Relaxed structures from a DFT study of these cases:
- an N vacancy with added H near the interface of pseudomorphic Al0.25Ga0.75N on GaN(0001)
- an N vacancy near the interface of pseudomorphic Al0.25Ga0.75N on GaN(0001)

They can include metastable forms and reference structures, such as a clean host or a free molecule. Learned potentials proposed many of the starting structures, and made any amorphous part.

A periodic cell (Al20Ga140HN159), relaxed in r2SCAN:
320
Lattice="12.7344 0 0 0 11.0283 0 0 0 25.7721" pbc="T T T"
N 3.173 1.833 0.664
N 6.354 1.834 0.711
N 9.538 1.831 0.662
N 12.724 1.832 0.709
N 1.579 4.588 0.709
N 4.764 4.589 0.711
N 7.943 4.588 0.709
N 11.132 4.589 0.708
N 3.173 7.347 0.712
N 6.354 7.346 0.667
N 9.539 7.348 0.708
N 12.725 7.346 0.663
N 1.583 10.1 0.711
N 4.761 10.102 0.714
N 7.949 10.102 0.71
N 11.13 10.099 0.708
Ga 1.587 0.914 1.335
Ga 4.757 0.916 1.339
Ga 7.95 0.915 1.335
Ga 11.124 0.913 1.331
Ga 3.171 3.664 1.337
Ga 6.352 3.67 1.35
Ga 9.536 3.663 1.33
Ga 12.722 3.669 1.345
Ga 1.575 6.429 1.337
Ga 4.767 6.429 1.342
Ga 7.941 6.43 1.335
Ga 11.137 6.432 1.333
Ga 6.354 9.178 1.338
Ga 9.539 9.183 1.346
Ga 12.723 9.176 1.337
Ga 3.172 9.182 1.353
N 1.582 0.908 3.289
N 4.753 0.911 3.296
N 7.94 0.91 3.289
N 11.12 0.905 3.284
N 3.164 3.664 3.291
N 6.343 3.667 3.302
N 9.527 3.663 3.283
N 12.714 3.664 3.295
N 1.574 6.423 3.291
N 4.757 6.423 3.3
N 7.939 6.426 3.29
N 11.13 6.43 3.287
N 3.168 9.176 3.306
N 6.349 9.179 3.294
N 9.533 9.18 3.297
N 12.72 9.175 3.293
Ga 3.165 1.833 3.94
Ga 6.348 1.828 3.931
Ga 9.532 1.827 3.925
Ga 12.716 1.819 3.915
Ga 1.573 4.585 3.928
Ga 4.75 4.584 3.941
Ga 7.938 4.586 3.926
Ga 11.117 4.588 3.914
Ga 3.162 7.337 3.943
Ga 6.348 7.343 3.935
Ga 9.534 7.341 3.927
Ga 12.722 7.339 3.94
Ga 1.575 10.098 3.932
Ga 4.758 10.101 3.934
Ga 7.941 10.1 3.928
Ga 11.128 10.095 3.927
N 3.16 1.837 5.897
N 6.343 1.826 5.886
N 9.528 1.823 5.876
N 12.712 1.806 5.862
N 1.559 4.576 5.878
N 4.738 4.581 5.901
N 7.928 4.585 5.88
N 11.104 4.589 5.861
N 3.154 7.331 5.903
N 6.345 7.342 5.89
N 9.53 7.339 5.882
N 12.725 7.331 5.898
N 1.573 10.094 5.887
N 4.754 10.101 5.891
N 7.939 10.098 5.884
N 11.127 10.085 5.881
Ga 1.571 0.906 6.518
Ga 4.75 0.913 6.528
Ga 7.936 0.908 6.518
Ga 11.119 0.898 6.508
Ga 12.69 3.65 6.478
Ga 6.338 3.665 6.522
Ga 9.521 3.663 6.507
Ga 4.754 6.422 6.53
Ga 7.939 6.422 6.52
Ga 11.123 6.42 6.516
Ga 3.162 9.175 6.525
Ga 6.347 9.182 6.523
Ga 9.531 9.176 6.519
Ga 12.719 9.171 6.527
Ga 3.135 3.675 6.556
Ga 1.569 6.392 6.559
N 12.629 3.612 8.392
N 1.577 0.906 8.474
N 4.746 0.92 8.486
N 7.932 0.907 8.473
N 11.105 0.88 8.459
N 3.111 3.689 8.526
N 6.332 3.669 8.477
N 9.502 3.658 8.457
N 1.572 6.361 8.531
N 4.76 6.426 8.485
N 7.942 6.424 8.476
N 11.129 6.424 8.472
N 3.166 9.174 8.482
N 6.349 9.185 8.478
N 9.53 9.173 8.476
N 12.725 9.164 8.487
Ga 6.347 1.832 9.113
Ga 9.529 1.823 9.098
Ga 12.694 1.799 9.081
Ga 3.154 1.85 9.12
Ga 4.737 4.588 9.112
Ga 7.931 4.587 9.108
Ga 11.092 4.577 9.079
Ga 0 7.32 9.12
Ga 3.161 7.33 9.115
Ga 6.354 7.347 9.113
Ga 9.539 7.337 9.112
Ga 1.579 10.1 9.115
Ga 4.759 10.107 9.11
Ga 7.944 10.101 9.111
Ga 11.127 10.083 9.11
Ga 1.421 4.49 9.255
N 12.711 1.797 11.035
N 11.112 4.596 11.034
N 6.372 1.843 11.072
N 9.545 1.829 11.052
N 3.173 1.896 11.086
N 4.838 4.612 11.066
N 7.979 4.601 11.064
N 0.048 7.32 11.086
N 9.568 7.347 11.068
N 3.235 7.416 11.068
N 6.383 7.364 11.068
N 1.597 10.125 11.074
N 4.791 10.145 11.069
N 7.962 10.11 11.069
N 11.147 10.091 11.067
Ga 0.089 3.72 11.456
Ga 1.578 0.943 11.704
Ga 4.782 0.942 11.717
Ga 7.963 0.917 11.706
Ga 11.135 0.914 11.697
Ga 6.413 3.679 11.701
Ga 9.565 3.665 11.697
Ga 4.799 6.45 11.715
Ga 7.973 6.436 11.705
Ga 11.159 6.415 11.702
Ga 0.007 9.195 11.712
Ga 3.206 9.243 11.705
Ga 6.374 9.199 11.709
Ga 9.554 9.183 11.698
Ga 3.332 3.686 11.806
H 2.412 5.086 11.764
Ga 1.679 6.58 11.815
N 0.062 3.712 13.512
N 9.561 9.198 13.646
N 1.637 0.947 13.663
N 4.759 0.946 13.675
N 8 0.943 13.666
N 11.124 0.952 13.657
N 3.227 3.631 13.732
N 9.575 3.645 13.658
N 6.391 3.685 13.65
N 1.571 6.503 13.739
N 4.818 6.46 13.677
N 7.941 6.457 13.667
N 11.188 6.462 13.661
N 0.007 9.169 13.67
N 3.197 9.209 13.653
N 6.377 9.162 13.67
Ga 0.018 1.881 14.232
Ga 11.191 4.593 14.231
Al 3.197 1.827 14.296
Ga 6.383 1.847 14.291
Al 9.564 1.847 14.265
Ga 1.611 4.611 14.272
Ga 4.814 4.612 14.316
Ga 7.988 4.602 14.285
Ga 3.215 7.381 14.32
Al 6.384 7.361 14.275
Ga 9.564 7.357 14.282
Al 12.727 7.377 14.296
Ga 1.598 10.123 14.289
Ga 4.792 10.12 14.294
Ga 7.971 10.116 14.286
Ga 11.15 10.128 14.283
N 3.194 1.838 16.182
N 9.559 1.845 16.159
N 0.011 1.894 16.207
N 6.378 1.881 16.246
N 1.573 4.586 16.232
N 7.944 4.584 16.241
N 11.196 4.58 16.206
N 0.002 7.366 16.181
N 6.379 7.359 16.169
N 9.561 7.394 16.239
N 1.629 10.1 16.244
N 4.755 10.099 16.248
N 7.999 10.098 16.242
N 11.12 10.103 16.238
N 4.825 4.588 16.261
N 3.2 7.401 16.264
Ga 1.597 0.934 16.841
Ga 7.977 0.929 16.846
Ga 11.151 0.938 16.831
Al 0.013 3.685 16.832
Ga 3.193 3.676 16.846
Ga 9.572 3.677 16.832
Ga 1.593 6.446 16.845
Ga 7.965 6.443 16.847
Ga 11.155 6.435 16.84
Al 9.561 9.197 16.84
Ga 4.782 0.928 16.857
Al 6.385 3.682 16.85
Ga 4.797 6.448 16.862
Ga 0.005 9.196 16.852
Al 3.192 9.205 16.853
Ga 6.378 9.19 16.851
N 0.006 3.681 18.725
N 6.376 3.68 18.739
N 3.188 9.198 18.741
N 9.556 9.194 18.732
N 1.626 0.945 18.799
N 4.749 0.943 18.81
N 7.999 0.942 18.802
N 11.117 0.945 18.792
N 3.189 3.643 18.802
N 9.56 3.643 18.792
N 1.564 6.457 18.802
N 4.815 6.458 18.813
N 7.931 6.457 18.803
N 11.18 6.453 18.797
N 0.004 9.158 18.806
N 6.373 9.156 18.806
Al 3.186 1.843 19.406
Ga 6.374 1.848 19.412
Al 9.558 1.843 19.401
Ga 0.003 1.851 19.406
Ga 1.591 4.596 19.407
Ga 4.787 4.595 19.411
Ga 7.963 4.596 19.407
Ga 11.155 4.595 19.406
Al 0.003 7.355 19.404
Ga 3.187 7.364 19.411
Al 6.374 7.357 19.413
Ga 9.557 7.362 19.406
Ga 1.6 10.114 19.411
Ga 4.775 10.11 19.414
Ga 7.971 10.11 19.409
Ga 11.14 10.114 19.405
N 3.183 1.839 21.295
N 9.552 1.84 21.291
N -0.001 7.353 21.293
N 6.368 7.354 21.299
N 0 1.878 21.363
N 6.368 1.877 21.368
N 1.558 4.577 21.364
N 4.808 4.577 21.367
N 7.927 4.577 21.364
N 11.176 4.577 21.363
N 3.183 7.392 21.367
N 9.551 7.391 21.364
N 1.624 10.093 21.367
N 4.743 10.091 21.37
N 7.992 10.091 21.366
N 11.109 10.093 21.363
Ga 1.597 0.924 21.971
Ga 4.768 0.924 21.972
Ga 7.966 0.924 21.97
Ga 11.135 0.924 21.969
Al -0.001 3.677 21.971
Ga 3.182 3.669 21.971
Al 6.367 3.677 21.972
Ga 9.551 3.669 21.969
Ga 1.584 6.438 21.97
Ga 4.781 6.438 21.972
Ga 7.953 6.437 21.971
Ga 11.149 6.438 21.969
Al 3.182 9.191 21.973
Ga 6.367 9.184 21.974
Al 9.55 9.191 21.97
Ga 12.733 9.184 21.968
N 1.621 0.936 23.927
N 4.734 0.937 23.927
N 7.987 0.937 23.926
N 11.102 0.936 23.925
N 3.178 3.633 23.926
N 9.544 3.633 23.925
N 6.361 3.674 23.863
N 12.728 3.673 23.863
N 1.551 6.451 23.926
N 4.804 6.451 23.928
N 7.918 6.451 23.927
N 11.171 6.451 23.925
N 6.361 9.147 23.929
N 12.729 9.147 23.924
N 3.178 9.188 23.865
N 9.545 9.188 23.862
Al 3.177 1.835 24.539
Ga 6.36 1.84 24.531
Al 9.544 1.835 24.537
Ga 12.728 1.839 24.529
Ga 1.582 4.59 24.53
Ga 4.772 4.59 24.531
Ga 7.948 4.59 24.53
Ga 11.14 4.59 24.529
Al 6.36 7.349 24.541
Al 12.728 7.349 24.537
Ga 3.177 7.354 24.532
Ga 9.544 7.354 24.529
Ga 1.589 10.103 24.531
Ga 4.765 10.104 24.533
Ga 7.957 10.104 24.53
Ga 11.133 10.103 24.528

A periodic cell (Al20Ga140HN159, charge +1, net moment 1 μB), relaxed in r2SCAN:
320
Lattice="12.7344 0 0 0 11.0283 0 0 0 25.7721" pbc="T T T"
N 3.18 1.837 0.671
N 6.363 1.839 0.715
N 9.546 1.836 0.668
N 12.73 1.837 0.716
N 1.586 4.593 0.717
N 4.772 4.593 0.717
N 7.952 4.593 0.714
N 11.139 4.593 0.715
N 3.18 7.353 0.717
N 6.363 7.351 0.671
N 9.546 7.353 0.714
N 12.732 7.351 0.67
N 1.59 10.106 0.715
N 4.77 10.107 0.716
N 7.956 10.107 0.715
N 11.137 10.105 0.714
Ga 1.594 0.919 1.333
Ga 4.766 0.92 1.337
Ga 7.959 0.92 1.336
Ga 11.131 0.918 1.332
Ga 3.179 3.668 1.336
Ga 6.362 3.674 1.348
Ga 9.544 3.667 1.332
Ga 12.729 3.674 1.346
Ga 1.583 6.435 1.336
Ga 4.777 6.435 1.337
Ga 7.949 6.435 1.335
Ga 11.143 6.436 1.332
Ga 3.18 9.189 1.349
Ga 6.363 9.183 1.337
Ga 9.546 9.188 1.347
Ga 12.73 9.183 1.335
N 1.589 0.913 3.292
N 4.766 0.917 3.296
N 7.951 0.916 3.294
N 11.13 0.912 3.29
N 3.175 3.67 3.298
N 6.357 3.672 3.303
N 9.538 3.669 3.289
N 12.724 3.671 3.304
N 1.583 6.431 3.298
N 4.771 6.431 3.298
N 7.949 6.431 3.294
N 11.137 6.435 3.291
N 3.178 9.187 3.305
N 6.36 9.186 3.296
N 9.543 9.186 3.301
N 12.729 9.184 3.295
Ga 3.177 1.833 3.928
Ga 6.359 1.833 3.928
Ga 9.541 1.833 3.925
Ga 12.725 1.823 3.912
Ga 1.584 4.591 3.921
Ga 4.767 4.593 3.926
Ga 7.949 4.593 3.924
Ga 11.125 4.595 3.911
Ga 3.178 7.349 3.927
Ga 9.542 7.348 3.925
Ga 12.726 7.349 3.928
Ga 6.361 7.35 3.931
Ga 1.585 10.104 3.928
Ga 4.77 10.107 3.929
Ga 7.951 10.107 3.927
Ga 11.136 10.103 3.925
N 3.174 1.834 5.891
N 6.356 1.834 5.888
N 9.54 1.831 5.884
N 12.722 1.813 5.869
N 1.575 4.586 5.891
N 4.763 4.593 5.89
N 7.943 4.593 5.884
N 11.115 4.596 5.868
N 3.175 7.347 5.892
N 9.542 7.346 5.885
N 12.727 7.346 5.89
N 6.359 7.35 5.889
N 1.584 10.103 5.89
N 4.767 10.108 5.891
N 7.951 10.105 5.886
N 11.135 10.096 5.886
Ga 1.583 0.911 6.515
Ga 4.766 0.916 6.523
Ga 7.947 0.913 6.517
Ga 11.126 0.904 6.509
Ga 3.176 3.669 6.502
Ga 6.356 3.671 6.517
Ga 9.53 3.669 6.508
Ga 12.693 3.652 6.456
Ga 1.584 6.431 6.503
Ga 4.771 6.432 6.518
Ga 7.951 6.429 6.517
Ga 11.132 6.43 6.513
Ga 3.177 9.188 6.52
Ga 6.36 9.189 6.52
Ga 9.54 9.183 6.518
Ga 12.727 9.184 6.522
N 12.662 3.633 8.409
N 1.586 0.916 8.479
N 4.757 0.926 8.486
N 7.944 0.915 8.476
N 11.123 0.897 8.469
N 3.159 3.682 8.49
N 6.347 3.675 8.478
N 9.525 3.666 8.468
N 1.588 6.409 8.493
N 4.773 6.434 8.478
N 7.954 6.431 8.477
N 11.142 6.428 8.476
N 0.001 9.174 8.486
N 3.177 9.184 8.482
N 6.359 9.193 8.479
N 9.542 9.181 8.478
Ga 1.514 4.549 8.933
Ga 3.169 1.843 9.122
Ga 6.358 1.837 9.113
Ga 9.537 1.829 9.103
Ga 12.711 1.807 9.085
Ga 4.767 4.604 9.109
Ga 7.943 4.595 9.106
Ga 11.106 4.59 9.084
Ga 0 7.338 9.121
Ga 3.189 7.348 9.111
Ga 9.546 7.346 9.111
Ga 6.368 7.357 9.111
Ga 1.588 10.105 9.114
Ga 4.771 10.113 9.113
Ga 7.953 10.108 9.112
Ga 11.136 10.091 9.109
H 1.142 4.313 10.654
N 12.719 1.802 11.049
N 11.115 4.599 11.047
N 6.367 1.847 11.072
N 9.551 1.832 11.06
N 3.16 1.917 11.083
N 4.809 4.625 11.066
N 7.965 4.605 11.065
N 0.06 7.299 11.082
N 9.572 7.345 11.069
N 3.228 7.383 11.067
N 6.387 7.371 11.066
N 1.599 10.122 11.074
N 4.782 10.144 11.072
N 7.965 10.114 11.07
N 11.158 10.082 11.068
Ga 1.595 0.932 11.719
Ga 7.958 0.919 11.712
Ga 11.123 0.886 11.709
Ga 4.773 0.95 11.719
Ga 12.611 3.6 11.672
Ga 6.393 3.68 11.707
Ga 9.53 3.666 11.709
Ga 7.972 6.442 11.712
Ga 11.161 6.433 11.717
Ga 4.81 6.458 11.722
Ga 0.02 9.178 11.716
Ga 3.201 9.226 11.709
Ga 6.374 9.206 11.714
Ga 9.553 9.183 11.702
Ga 3.277 3.733 11.796
Ga 1.691 6.492 11.796
N 0.03 3.692 13.59
N 6.38 3.685 13.65
N 9.559 9.196 13.646
N 1.633 0.944 13.671
N 4.751 0.949 13.672
N 7.997 0.944 13.668
N 11.121 0.943 13.663
N 3.211 3.646 13.72
N 9.565 3.645 13.664
N 1.579 6.476 13.722
N 4.822 6.462 13.678
N 7.94 6.457 13.669
N 11.187 6.457 13.669
N 0.01 9.159 13.67
N 3.195 9.201 13.652
N 6.375 9.165 13.671
Ga 0.011 1.841 14.285
Al 3.194 1.832 14.297
Ga 6.378 1.847 14.297
Al 9.558 1.842 14.277
Ga 1.609 4.608 14.297
Ga 4.81 4.616 14.321
Ga 7.974 4.604 14.296
Ga 11.153 4.605 14.284
Al -0.001 7.367 14.296
Ga 3.218 7.375 14.322
Al 6.385 7.365 14.283
Ga 9.559 7.359 14.294
Ga 1.6 10.114 14.298
Ga 4.789 10.12 14.297
Ga 7.969 10.117 14.293
Ga 11.149 10.114 14.293
N 3.191 1.841 16.18
N 9.559 1.844 16.166
N 0.008 1.885 16.232
N 6.375 1.881 16.247
N 1.566 4.582 16.242
N 7.939 4.583 16.245
N 11.188 4.58 16.232
N 0.006 7.36 16.179
N 6.378 7.36 16.172
N 9.561 7.393 16.244
N 1.63 10.098 16.247
N 4.753 10.099 16.248
N 7.999 10.098 16.244
N 11.12 10.098 16.243
N 4.819 4.587 16.261
N 3.197 7.397 16.262
Ga 1.603 0.929 16.858
Ga 4.78 0.928 16.862
Ga 7.974 0.928 16.855
Ga 11.143 0.93 16.852
Al 0.008 3.682 16.853
Ga 3.192 3.674 16.859
Al 6.38 3.681 16.858
Ga 9.561 3.673 16.852
Ga 1.593 6.444 16.859
Ga 4.797 6.447 16.87
Ga 7.963 6.443 16.858
Ga 11.155 6.44 16.857
Ga 0.006 9.191 16.861
Al 3.192 9.202 16.859
Ga 6.377 9.19 16.858
Al 9.559 9.196 16.85
N 0.005 3.68 18.738
N 6.375 3.68 18.743
N 3.188 9.197 18.744
N 9.557 9.194 18.738
N 1.628 0.944 18.808
N 4.748 0.943 18.812
N 7.998 0.943 18.807
N 11.116 0.943 18.804
N 3.189 3.643 18.809
N 9.558 3.643 18.804
N 1.565 6.456 18.809
N 4.815 6.458 18.817
N 7.932 6.457 18.809
N 11.181 6.454 18.807
N 0.005 9.157 18.811
N 6.373 9.157 18.81
Ga 0.004 1.849 19.419
Al 3.188 1.843 19.416
Ga 6.374 1.849 19.42
Al 9.557 1.842 19.413
Ga 1.591 4.596 19.419
Ga 4.788 4.596 19.42
Ga 7.961 4.596 19.418
Ga 11.154 4.595 19.419
Al 0.005 7.356 19.415
Ga 3.189 7.364 19.42
Al 6.374 7.357 19.419
Ga 9.557 7.363 19.417
Ga 1.602 10.111 19.421
Ga 4.776 10.111 19.421
Ga 7.971 10.11 19.417
Ga 11.141 10.111 19.417
N 3.186 1.841 21.302
N 9.554 1.841 21.3
N 0.003 7.354 21.302
N 6.371 7.355 21.305
N 0.002 1.879 21.372
N 6.37 1.878 21.373
N 1.561 4.578 21.373
N 4.811 4.579 21.373
N 7.929 4.578 21.372
N 11.178 4.578 21.372
N 3.186 7.393 21.374
N 9.554 7.393 21.371
N 1.627 10.094 21.373
N 4.745 10.093 21.374
N 7.995 10.093 21.371
N 11.112 10.093 21.371
Ga 1.6 0.926 21.979
Ga 4.771 0.925 21.978
Ga 7.968 0.925 21.977
Ga 11.138 0.925 21.977
Al 0.002 3.678 21.979
Ga 3.186 3.671 21.979
Al 6.37 3.678 21.978
Ga 9.553 3.67 21.977
Ga 1.587 6.439 21.979
Ga 4.784 6.439 21.979
Ga 7.955 6.439 21.978
Ga 11.151 6.439 21.977
Ga 0.002 9.185 21.977
Al 3.185 9.193 21.979
Ga 6.37 9.185 21.979
Al 9.553 9.193 21.977
N 1.626 0.94 23.934
N 4.739 0.94 23.933
N 7.993 0.939 23.932
N 11.107 0.939 23.932
N 3.182 3.636 23.934
N 9.55 3.636 23.932
N -0.001 3.676 23.87
N 6.366 3.677 23.87
N 1.556 6.453 23.933
N 4.809 6.454 23.934
N 7.923 6.454 23.933
N 11.177 6.454 23.933
N -0.001 9.15 23.932
N 3.183 9.191 23.871
N 6.366 9.151 23.934
N 9.55 9.191 23.868
Al 3.183 1.838 24.543
Ga 6.366 1.843 24.534
Al 9.549 1.838 24.541
Ga 12.733 1.842 24.534
Ga 1.587 4.593 24.535
Ga 4.778 4.594 24.535
Ga 7.953 4.593 24.533
Ga 11.145 4.593 24.533
Al -0.001 7.352 24.542
Ga 3.183 7.357 24.535
Al 6.366 7.353 24.543
Ga 9.549 7.357 24.533
Ga 1.595 10.107 24.534
Ga 4.771 10.107 24.535
Ga 7.962 10.107 24.534
Ga 11.138 10.106 24.532

A periodic cell (Al20Ga140HN159, charge +2), relaxed in r2SCAN:
320
Lattice="12.7344 0 0 0 11.0283 0 0 0 25.7721" pbc="T T T"
N 3.183 1.84 0.674
N 6.367 1.841 0.715
N 9.549 1.839 0.67
N 12.732 1.842 0.719
N 1.589 4.595 0.722
N 4.775 4.595 0.719
N 7.956 4.596 0.715
N 11.143 4.595 0.719
N -0.001 7.353 0.674
N 3.182 7.355 0.719
N 6.366 7.354 0.67
N 9.549 7.356 0.715
N 1.592 10.11 0.716
N 4.773 10.11 0.715
N 7.959 10.11 0.715
N 11.139 10.11 0.715
Ga 1.595 0.922 1.33
Ga 4.771 0.922 1.331
Ga 7.963 0.923 1.332
Ga 11.134 0.922 1.331
Ga 3.183 3.672 1.335
Ga 6.367 3.676 1.342
Ga 9.548 3.671 1.331
Ga 12.732 3.677 1.347
Ga 1.585 6.438 1.335
Ga 4.781 6.438 1.33
Ga 7.953 6.437 1.331
Ga 11.144 6.438 1.33
Ga 3.183 9.193 1.342
Ga 6.367 9.186 1.332
Ga 9.548 9.192 1.343
Ga 12.732 9.187 1.331
N 1.592 0.919 3.294
N 4.774 0.92 3.293
N 7.959 0.921 3.294
N 11.137 0.92 3.293
N 3.182 3.675 3.305
N 6.367 3.676 3.301
N 9.547 3.674 3.293
N 12.733 3.677 3.313
N 1.588 6.435 3.305
N 4.778 6.437 3.293
N 7.955 6.435 3.294
N 11.14 6.437 3.293
N 3.183 9.194 3.301
N 6.366 9.19 3.294
N 9.548 9.192 3.301
N 12.732 9.191 3.294
Ga 3.184 1.831 3.915
Ga 6.368 1.838 3.92
Ga 9.547 1.839 3.923
Ga 12.731 1.83 3.911
Ga 1.591 4.597 3.918
Ga 4.781 4.6 3.911
Ga 7.958 4.598 3.919
Ga 11.132 4.6 3.911
Ga 3.189 7.357 3.911
Ga 6.369 7.356 3.923
Ga 9.546 7.354 3.919
Ga 12.726 7.358 3.915
Ga 1.589 10.109 3.918
Ga 4.778 10.111 3.919
Ga 7.957 10.112 3.92
Ga 11.139 10.111 3.919
N 3.185 1.829 5.884
N 6.366 1.84 5.885
N 9.548 1.84 5.887
N 12.73 1.828 5.882
N 1.591 4.596 5.92
N 4.783 4.6 5.881
N 7.958 4.598 5.885
N 11.131 4.6 5.881
N 3.19 7.36 5.881
N 6.367 7.354 5.886
N 9.548 7.354 5.883
N 12.725 7.36 5.883
N 1.59 10.109 5.886
N 4.777 10.11 5.885
N 7.957 10.111 5.884
N 11.139 10.11 5.885
Ga 1.59 0.914 6.506
Ga 4.783 0.914 6.51
Ga 7.957 0.918 6.511
Ga 11.132 0.914 6.509
Ga 3.213 3.66 6.461
Ga 6.374 3.675 6.509
Ga 9.54 3.675 6.509
Ga 12.701 3.659 6.46
Ga 4.781 6.438 6.506
Ga 7.958 6.436 6.51
Ga 11.133 6.438 6.506
Ga 1.591 6.47 6.461
Ga 3.186 9.199 6.509
Ga 6.369 9.192 6.511
Ga 9.545 9.191 6.51
Ga 12.728 9.199 6.509
N 1.59 0.918 8.473
N 4.773 0.921 8.475
N 7.957 0.921 8.474
N 11.141 0.921 8.475
N 3.197 3.668 8.473
N 6.364 3.677 8.477
N 9.549 3.677 8.475
N 12.715 3.667 8.476
N 4.774 6.435 8.473
N 7.957 6.435 8.473
N 11.14 6.435 8.472
N 1.59 6.452 8.473
N 3.182 9.19 8.478
N 6.366 9.192 8.473
N 9.548 9.192 8.475
N 12.733 9.19 8.475
Ga 1.589 4.596 8.731
Ga 3.182 1.821 9.095
Ga 6.369 1.837 9.105
Ga 9.545 1.838 9.103
Ga 12.732 1.818 9.096
Ga 4.788 4.607 9.097
Ga 7.958 4.601 9.1
Ga 11.123 4.607 9.096
Ga 3.199 7.359 9.097
Ga 6.372 7.359 9.103
Ga 9.543 7.357 9.105
Ga 12.716 7.36 9.095
Ga 1.589 10.106 9.104
Ga 4.78 10.11 9.101
Ga 7.956 10.113 9.106
Ga 11.137 10.109 9.101
N 0.011 1.84 11.06
N 3.169 1.847 11.056
N 6.362 1.84 11.066
N 9.552 1.841 11.061
N 4.76 4.607 11.061
N 7.959 4.605 11.062
N 11.148 4.607 11.06
N 0 7.337 11.056
N 3.183 7.337 11.061
N 9.553 7.35 11.065
N 6.362 7.354 11.06
N 1.588 10.111 11.066
N 4.774 10.11 11.062
N 7.955 10.113 11.065
N 11.145 10.107 11.062
H 1.611 4.614 11.259
Ga 1.593 0.909 11.726
Ga 4.79 0.906 11.715
Ga 7.958 0.917 11.711
Ga 11.12 0.902 11.714
Ga 6.386 3.673 11.702
Ga 9.525 3.67 11.714
Ga 4.79 6.444 11.724
Ga 7.956 6.442 11.713
Ga 11.129 6.444 11.725
Ga 3.189 9.209 11.704
Ga 6.371 9.19 11.712
Ga 9.543 9.191 11.7
Ga 12.727 9.206 11.716
Ga 3.324 3.597 11.775
Ga 12.578 3.588 11.767
Ga 1.591 6.59 11.774
N 0.003 3.679 13.648
N 6.362 3.679 13.64
N 3.181 9.187 13.642
N 9.549 9.193 13.642
N 1.621 0.935 13.67
N 4.739 0.94 13.664
N 7.989 0.941 13.665
N 11.114 0.94 13.664
N 3.179 3.643 13.672
N 9.553 3.644 13.664
N 1.559 6.447 13.672
N 4.806 6.453 13.67
N 7.926 6.453 13.666
N 11.171 6.452 13.67
N -0.001 9.151 13.665
N 6.365 9.158 13.665
Ga 0 1.819 14.313
Al 3.181 1.822 14.297
Ga 6.368 1.839 14.297
Al 9.548 1.839 14.282
Ga 1.59 4.596 14.311
Ga 4.792 4.608 14.313
Ga 7.957 4.6 14.298
Ga 11.125 4.608 14.313
Ga 3.201 7.361 14.314
Al 6.372 7.359 14.284
Ga 9.543 7.36 14.299
Al 12.717 7.359 14.297
Ga 1.591 10.102 14.302
Ga 4.777 10.109 14.298
Ga 7.958 10.113 14.295
Ga 11.136 10.108 14.298
N 3.182 1.841 16.172
N 9.551 1.84 16.167
N 0 1.876 16.247
N 6.365 1.875 16.242
N 1.56 4.578 16.241
N 4.804 4.579 16.248
N 7.927 4.578 16.242
N 11.174 4.578 16.246
N 0 7.352 16.172
N 3.181 7.388 16.248
N 6.365 7.354 16.169
N 9.55 7.389 16.244
N 1.621 10.092 16.244
N 4.742 10.093 16.242
N 7.989 10.093 16.242
N 11.112 10.093 16.242
Ga 1.598 0.922 16.867
Ga 4.771 0.923 16.863
Ga 7.965 0.923 16.859
Ga 11.131 0.923 16.863
Ga 3.184 3.668 16.868
Al 6.368 3.675 16.857
Ga 9.547 3.667 16.863
Al 12.732 3.677 16.861
Ga 1.583 6.44 16.869
Ga 4.785 6.441 16.867
Ga 7.951 6.439 16.861
Ga 11.145 6.44 16.866
Al 3.183 9.194 16.859
Ga 6.367 9.185 16.86
Al 9.548 9.192 16.854
Ga 12.732 9.186 16.865
N 0 3.678 18.741
N 6.365 3.678 18.739
N 3.182 9.191 18.741
N 9.55 9.192 18.738
N 1.623 0.939 18.81
N 4.741 0.94 18.808
N 7.991 0.94 18.806
N 11.109 0.94 18.808
N 3.182 3.64 18.81
N 9.55 3.64 18.808
N 1.558 6.452 18.811
N 4.807 6.454 18.811
N 7.925 6.453 18.808
N 11.175 6.454 18.81
N -0.001 9.153 18.809
N 6.365 9.154 18.807
Al 3.183 1.839 19.422
Ga 6.367 1.846 19.422
Al 9.549 1.839 19.419
Ga 12.733 1.846 19.424
Ga 1.584 4.593 19.427
Ga 4.781 4.593 19.424
Ga 7.952 4.593 19.422
Ga 11.147 4.593 19.424
Ga 3.183 7.361 19.425
Al 6.367 7.354 19.419
Ga 9.549 7.361 19.422
Al 12.733 7.354 19.422
Ga 1.597 10.107 19.424
Ga 4.769 10.107 19.422
Ga 7.964 10.108 19.42
Ga 11.134 10.107 19.422
N 3.182 1.84 21.305
N 9.55 1.84 21.303
N -0.001 7.353 21.305
N 6.366 7.354 21.303
N -0.001 1.878 21.374
N 6.366 1.877 21.373
N 1.558 4.577 21.376
N 4.807 4.578 21.374
N 7.925 4.577 21.373
N 11.174 4.577 21.374
N 3.182 7.391 21.375
N 9.55 7.391 21.373
N 1.623 10.092 21.375
N 4.741 10.092 21.373
N 7.99 10.092 21.371
N 11.109 10.092 21.373
Ga 1.597 0.925 21.981
Ga 4.768 0.924 21.98
Ga 7.964 0.924 21.979
Ga 11.134 0.924 21.98
Ga 3.182 3.67 21.982
Al 6.366 3.677 21.98
Ga 9.549 3.67 21.98
Al 12.733 3.677 21.982
Ga 1.584 6.438 21.982
Ga 4.781 6.439 21.981
Ga 7.951 6.438 21.979
Ga 11.148 6.438 21.981
Al 3.183 9.192 21.981
Ga 6.366 9.184 21.979
Al 9.549 9.192 21.979
Ga 12.733 9.184 21.981
N 1.625 0.941 23.936
N 4.739 0.941 23.934
N 7.992 0.941 23.933
N 11.107 0.941 23.934
N 3.182 3.638 23.937
N 9.55 3.638 23.934
N -0.001 3.678 23.873
N 6.365 3.678 23.871
N 1.556 6.454 23.937
N 4.808 6.454 23.936
N 7.923 6.455 23.933
N 11.176 6.454 23.936
N 3.182 9.191 23.872
N 6.366 9.152 23.933
N 9.549 9.192 23.87
N 12.733 9.151 23.935
Al 3.183 1.84 24.544
Ga 6.366 1.843 24.532
Al 9.549 1.839 24.542
Ga 12.733 1.844 24.535
Ga 1.587 4.594 24.536
Ga 4.778 4.594 24.535
Ga 7.954 4.595 24.532
Ga 11.145 4.594 24.534
Al -0.001 7.353 24.544
Ga 3.182 7.358 24.535
Al 6.366 7.354 24.542
Ga 9.549 7.358 24.532
Ga 1.594 10.108 24.533
Ga 4.771 10.108 24.532
Ga 7.961 10.109 24.532
Ga 11.137 10.108 24.532
